Relaxed structures from a DFT study of Al(CH3)3F adsorbed on W(110)

They can include metastable forms and reference structures, such as a clean host or a free molecule. Learned potentials proposed many of the starting structures, and made any amorphous part.

A slab (AlC3FH9W64), relaxed in rev-vdW-DF2 with the first 32 atoms held:
78
Lattice="10.9878 0 0 -3.6626 10.3594 0 0 0 25" pbc="T T F"
W 0 0 6
W 2.747 0 6
W 5.494 0 6
W 8.241 0 6
W -0.916 2.59 6
W 1.831 2.59 6
W 4.578 2.59 6
W 7.325 2.59 6
W -1.831 5.18 6
W 0.916 5.18 6
W 3.663 5.18 6
W 6.41 5.18 6
W -2.747 7.769 6
W 0 7.769 6
W 2.747 7.769 6
W 5.494 7.769 6
W 0.916 1.295 8.243
W 3.663 1.295 8.243
W 6.41 1.295 8.243
W 9.156 1.295 8.243
W 0 3.885 8.243
W 2.747 3.885 8.243
W 5.494 3.885 8.243
W 8.241 3.885 8.243
W -0.916 6.475 8.243
W 1.831 6.475 8.243
W 4.578 6.475 8.243
W 7.325 6.475 8.243
W -1.831 9.064 8.243
W 0.916 9.064 8.243
W 3.663 9.064 8.243
W 6.41 9.064 8.243
W 8.22 0.012 10.513
W 10.973 0.01 10.492
W -0.917 2.592 10.484
W 1.836 2.592 10.478
W 4.597 2.577 10.488
W 7.344 2.578 10.502
W 0.914 5.179 10.49
W 3.662 5.177 10.481
W 6.411 5.181 10.48
W 9.153 5.183 10.486
W -0.002 7.77 10.487
W 2.745 7.764 10.48
W 5.482 7.778 10.489
W 8.239 7.77 10.483
W 1.848 10.349 10.498
W -0.917 10.358 10.478
W 0.946 1.302 12.624
W 3.64 1.278 12.62
W 0.014 3.9 12.639
W 5.5 3.915 12.623
W 8.262 3.917 12.642
W 1.824 6.455 12.648
W 4.572 6.455 12.635
W 0.895 9.039 12.631
W 6.432 9.052 12.617
W 2.755 3.881 12.65
W -0.924 6.479 12.663
W 7.327 6.481 12.658
W 3.648 9.042 12.726
W -1.835 9.055 12.656
W 6.424 1.298 12.788
W 9.145 1.319 12.788
H 5.354 2.065 14.422
H 10.379 1.709 14.509
F 3.842 9.05 14.864
C 6.053 1.52 15.144
C 9.606 1.234 15.188
Al 7.747 0.388 15.395
H 10.165 0.436 15.703
H 5.359 0.887 15.722
H 6.402 2.353 15.78
H 9.425 2.059 15.901
C 7.712 0.149 17.356
H 4.885 9.872 17.69
H 3.118 10.013 17.672
H 7.785 1.101 17.906

A slab (AlC3FH9W64), relaxed in rev-vdW-DF2 with the first 32 atoms held:
78
Lattice="10.9878 0 0 -3.6626 10.3594 0 0 0 25" pbc="T T F"
W 0 0 6
W 2.747 0 6
W 5.494 0 6
W 8.241 0 6
W -0.916 2.59 6
W 1.831 2.59 6
W 4.578 2.59 6
W 7.325 2.59 6
W -1.831 5.18 6
W 0.916 5.18 6
W 3.663 5.18 6
W 6.41 5.18 6
W -2.747 7.769 6
W 0 7.769 6
W 2.747 7.769 6
W 5.494 7.769 6
W 0.916 1.295 8.243
W 3.663 1.295 8.243
W 6.41 1.295 8.243
W 9.156 1.295 8.243
W 0 3.885 8.243
W 2.747 3.885 8.243
W 5.494 3.885 8.243
W 8.241 3.885 8.243
W -0.916 6.475 8.243
W 1.831 6.475 8.243
W 4.578 6.475 8.243
W 7.325 6.475 8.243
W -1.831 9.064 8.243
W 0.916 9.064 8.243
W 3.663 9.064 8.243
W 6.41 9.064 8.243
W 2.741 0 10.479
W 5.492 0.001 10.479
W 8.229 0.014 10.505
W 10.975 0.007 10.494
W -0.917 2.592 10.49
W 1.825 2.589 10.478
W 4.588 2.586 10.501
W 7.335 2.579 10.501
W -1.829 5.19 10.467
W 0.918 5.173 10.493
W 3.667 5.176 10.495
W 6.403 5.184 10.492
W 0 7.774 10.488
W 2.755 7.766 10.489
W 5.493 7.777 10.479
W 8.239 7.772 10.486
W 0.938 1.316 12.638
W 3.645 1.279 12.632
W 8.259 3.928 12.636
W 7.329 6.476 12.649
W 3.647 9.012 12.635
W 6.396 9.035 12.641
W 0.898 9.056 12.632
W 9.193 1.292 12.737
W 0.028 3.908 12.656
W 2.752 3.906 12.692
W 5.525 3.877 12.673
W -0.931 6.472 12.654
W 1.78 6.502 12.655
W 4.558 6.46 12.695
W -1.846 9.069 12.656
W 6.372 1.284 12.784
C 4.289 4.74 14.39
H 5.525 0.42 14.803
H 3.3 4.343 14.78
H 4.316 5.803 14.786
F 9.179 1.266 14.935
Al 7.774 2.407 14.934
H 5.065 4.204 14.986
C 6.219 1.131 15.294
H 5.573 1.79 15.897
H 6.813 0.484 15.966
H 8.841 4.341 16.274
C 7.958 3.701 16.405
H 7.08 4.358 16.494
H 8.071 3.149 17.354

A slab (AlC3FH9W64), relaxed in rev-vdW-DF2 with the first 32 atoms held:
78
Lattice="10.9878 0 0 -3.6626 10.3594 0 0 0 25" pbc="T T F"
W 0 0 6
W 2.747 0 6
W 5.494 0 6
W 8.241 0 6
W -0.916 2.59 6
W 1.831 2.59 6
W 4.578 2.59 6
W 7.325 2.59 6
W -1.831 5.18 6
W 0.916 5.18 6
W 3.663 5.18 6
W 6.41 5.18 6
W -2.747 7.769 6
W 0 7.769 6
W 2.747 7.769 6
W 5.494 7.769 6
W 0.916 1.295 8.243
W 3.663 1.295 8.243
W 6.41 1.295 8.243
W 9.156 1.295 8.243
W 0 3.885 8.243
W 2.747 3.885 8.243
W 5.494 3.885 8.243
W 8.241 3.885 8.243
W -0.916 6.475 8.243
W 1.831 6.475 8.243
W 4.578 6.475 8.243
W 7.325 6.475 8.243
W -1.831 9.064 8.243
W 0.916 9.064 8.243
W 3.663 9.064 8.243
W 6.41 9.064 8.243
W 2.741 0.004 10.488
W 8.228 0.004 10.491
W 10.982 -0.001 10.481
W -0.913 2.588 10.476
W 1.83 2.596 10.481
W 4.584 2.576 10.486
W 7.319 2.599 10.499
W 0.908 5.191 10.491
W 3.674 5.173 10.494
W 6.383 5.198 10.502
W 9.145 5.183 10.499
W -2.732 7.769 10.486
W 0.013 7.77 10.475
W 2.765 7.757 10.495
W 5.504 7.761 10.495
W 1.835 10.347 10.475
W 3.639 1.284 12.62
W 2.73 3.867 12.644
W 8.281 3.856 12.625
W 1.798 6.463 12.636
W -1.828 9.09 12.62
W 0.924 9.058 12.641
W 3.662 9.099 12.636
W 6.42 9.086 12.644
W 0.902 1.304 12.665
W 6.418 1.298 12.709
W 9.179 1.296 12.654
W 5.468 3.819 12.732
W 0.006 3.863 12.654
W -0.915 6.465 12.709
W 7.379 6.521 12.732
W 4.57 6.48 12.779
H 6.224 1.486 14.712
C 6.056 2.633 14.654
C 8.694 6.365 14.654
H -1.155 6.586 14.711
Al 5.867 5.566 14.831
H 3.409 7.291 14.813
H 6.914 3.001 15.235
H 8.632 5.434 15.237
H 5.156 2.708 15.287
C 4.225 6.716 15.292
H 8.326 7.191 15.287
H 3.716 5.968 15.923
H 4.754 7.447 15.928
F 6.461 5.148 16.341

A slab (AlC3FH9W64), relaxed in rev-vdW-DF2 with the first 32 atoms held:
78
Lattice="10.9878 0 0 -3.6626 10.3594 0 0 0 25" pbc="T T F"
W 0 0 6
W 2.747 0 6
W 5.494 0 6
W 8.241 0 6
W -0.916 2.59 6
W 1.831 2.59 6
W 4.578 2.59 6
W 7.325 2.59 6
W -1.831 5.18 6
W 0.916 5.18 6
W 3.663 5.18 6
W 6.41 5.18 6
W -2.747 7.769 6
W 0 7.769 6
W 2.747 7.769 6
W 5.494 7.769 6
W 0.916 1.295 8.243
W 3.663 1.295 8.243
W 6.41 1.295 8.243
W 9.156 1.295 8.243
W 0 3.885 8.243
W 2.747 3.885 8.243
W 5.494 3.885 8.243
W 8.241 3.885 8.243
W -0.916 6.475 8.243
W 1.831 6.475 8.243
W 4.578 6.475 8.243
W 7.325 6.475 8.243
W -1.831 9.064 8.243
W 0.916 9.064 8.243
W 3.663 9.064 8.243
W 6.41 9.064 8.243
W 2.748 0.002 10.479
W 5.49 0.004 10.487
W 8.241 0 10.49
W 1.817 2.602 10.492
W 4.576 2.591 10.484
W 7.321 2.592 10.487
W 10.07 2.588 10.484
W -1.816 5.168 10.496
W 0.9 5.191 10.505
W 3.647 5.189 10.492
W 6.408 5.178 10.479
W -2.733 7.759 10.485
W 0.016 7.759 10.496
W 2.748 7.771 10.484
W 5.5 7.77 10.481
W -3.661 10.354 10.481
W 0.919 1.267 12.627
W 9.146 1.277 12.64
W 2.761 3.875 12.623
W 8.216 3.858 12.638
W 4.606 6.481 12.627
W 7.306 6.462 12.632
W -1.826 9.086 12.632
W 0.933 9.097 12.638
W 3.676 9.081 12.64
W 3.667 1.302 12.659
W 6.4 1.302 12.664
W 5.489 3.879 12.659
W -0.925 6.481 12.712
W 6.417 9.059 12.652
W -0.019 3.878 12.78
W 1.831 6.495 12.78
H 0.083 2.704 14.523
H 2.975 6.788 14.522
F -1.052 6.572 14.844
C 0.102 3.595 15.226
C 2.139 6.475 15.225
Al 0.311 5.608 15.483
H -0.795 3.413 15.841
H 0.997 3.363 15.834
H 2.655 5.708 15.834
H 2.014 7.382 15.84
C 0.05 5.795 17.43
H -0.933 5.404 17.737
H 0.087 6.854 17.734
H 0.814 5.26 18.017

A slab (AlC3FH9W64), relaxed in rev-vdW-DF2 with the first 32 atoms held:
78
Lattice="10.9878 0 0 -3.6626 10.3594 0 0 0 25" pbc="T T F"
W 0 0 6
W 2.747 0 6
W 5.494 0 6
W 8.241 0 6
W -0.916 2.59 6
W 1.831 2.59 6
W 4.578 2.59 6
W 7.325 2.59 6
W -1.831 5.18 6
W 0.916 5.18 6
W 3.663 5.18 6
W 6.41 5.18 6
W -2.747 7.769 6
W 0 7.769 6
W 2.747 7.769 6
W 5.494 7.769 6
W 0.916 1.295 8.243
W 3.663 1.295 8.243
W 6.41 1.295 8.243
W 9.156 1.295 8.243
W 0 3.885 8.243
W 2.747 3.885 8.243
W 5.494 3.885 8.243
W 8.241 3.885 8.243
W -0.916 6.475 8.243
W 1.831 6.475 8.243
W 4.578 6.475 8.243
W 7.325 6.475 8.243
W -1.831 9.064 8.243
W 0.916 9.064 8.243
W 3.663 9.064 8.243
W 6.41 9.064 8.243
W 5.496 0.002 10.48
W 8.238 0.004 10.486
W 10.987 -0.001 10.49
W 1.83 2.585 10.48
W 4.566 2.599 10.489
W 7.324 2.591 10.483
W 10.07 2.591 10.487
W 0.933 5.17 10.498
W 3.642 5.192 10.513
W 6.395 5.19 10.492
W 9.155 5.178 10.478
W -2.742 7.771 10.478
W 0.019 7.757 10.488
W 2.766 7.758 10.502
W 5.493 7.772 10.484
W -0.916 10.357 10.481
W 0.908 1.276 12.649
W 3.657 1.276 12.635
W -0.02 3.859 12.631
W 5.516 3.873 12.618
W -0.938 6.458 12.62
W 7.355 6.482 12.624
W 0.922 9.095 12.623
W 3.684 9.097 12.642
W 6.423 9.08 12.639
W 6.411 1.301 12.658
W 9.149 1.3 12.663
W 2.734 3.863 12.726
W 8.237 3.876 12.656
W -1.823 9.061 12.65
W 1.845 6.479 12.787
W 4.568 6.499 12.786
H 0.782 7.242 14.42
H 5.786 6.887 14.506
F 2.926 3.875 14.865
C 1.477 6.695 15.147
C 5.02 6.413 15.195
Al 3.167 5.566 15.413
H 5.589 5.621 15.709
H 0.777 6.068 15.722
H 1.82 7.531 15.784
H 4.845 7.242 15.904
C 3.127 5.322 17.373
H 3.967 4.691 17.707
H 2.198 4.822 17.69
H 3.194 6.274 17.923

A slab (AlC3FH9W64), relaxed in rev-vdW-DF2 with the first 32 atoms held:
78
Lattice="10.9878 0 0 -3.6626 10.3594 0 0 0 25" pbc="T T F"
W 0 0 6
W 2.747 0 6
W 5.494 0 6
W 8.241 0 6
W -0.916 2.59 6
W 1.831 2.59 6
W 4.578 2.59 6
W 7.325 2.59 6
W -1.831 5.18 6
W 0.916 5.18 6
W 3.663 5.18 6
W 6.41 5.18 6
W -2.747 7.769 6
W 0 7.769 6
W 2.747 7.769 6
W 5.494 7.769 6
W 0.916 1.295 8.243
W 3.663 1.295 8.243
W 6.41 1.295 8.243
W 9.156 1.295 8.243
W 0 3.885 8.243
W 2.747 3.885 8.243
W 5.494 3.885 8.243
W 8.241 3.885 8.243
W -0.916 6.475 8.243
W 1.831 6.475 8.243
W 4.578 6.475 8.243
W 7.325 6.475 8.243
W -1.831 9.064 8.243
W 0.916 9.064 8.243
W 3.663 9.064 8.243
W 6.41 9.064 8.243
W 10.981 0.013 10.488
W 1.816 2.592 10.488
W 4.568 2.582 10.48
W 7.318 2.602 10.494
W 10.058 2.6 10.494
W 0.921 5.169 10.491
W 3.67 5.172 10.502
W 6.406 5.182 10.492
W 9.143 5.182 10.493
W -2.743 7.782 10.479
W 0.009 7.765 10.473
W 2.761 7.76 10.481
W 5.504 7.765 10.502
W -0.91 10.355 10.488
W 1.839 10.352 10.473
W 4.59 10.358 10.491
W 0.902 1.304 12.65
W 3.664 1.25 12.613
W 6.419 1.266 12.644
W -0.885 6.475 12.643
W 1.821 6.47 12.647
W -1.789 9.078 12.612
W 3.663 9.075 12.647
W 9.154 1.303 12.664
W 5.443 3.809 12.71
W -0.009 3.885 12.664
W 2.722 3.884 12.704
W 8.21 3.906 12.699
W 4.526 6.511 12.716
W 7.38 6.548 12.709
W 0.943 9.045 12.652
W 6.403 9.088 12.704
H 3.006 3.452 14.648
C 4.165 3.568 14.649
H 6.911 8.963 14.647
C 7.18 7.829 14.65
Al 6.228 5.31 14.835
F 4.722 6.372 14.877
H 4.449 2.594 15.082
H 8.192 7.881 15.085
H 4.222 4.309 15.466
H 6.496 7.534 15.466
C 6.778 4.921 16.672
H 7.827 5.216 16.831
H 6.709 3.841 16.877
H 6.158 5.449 17.413
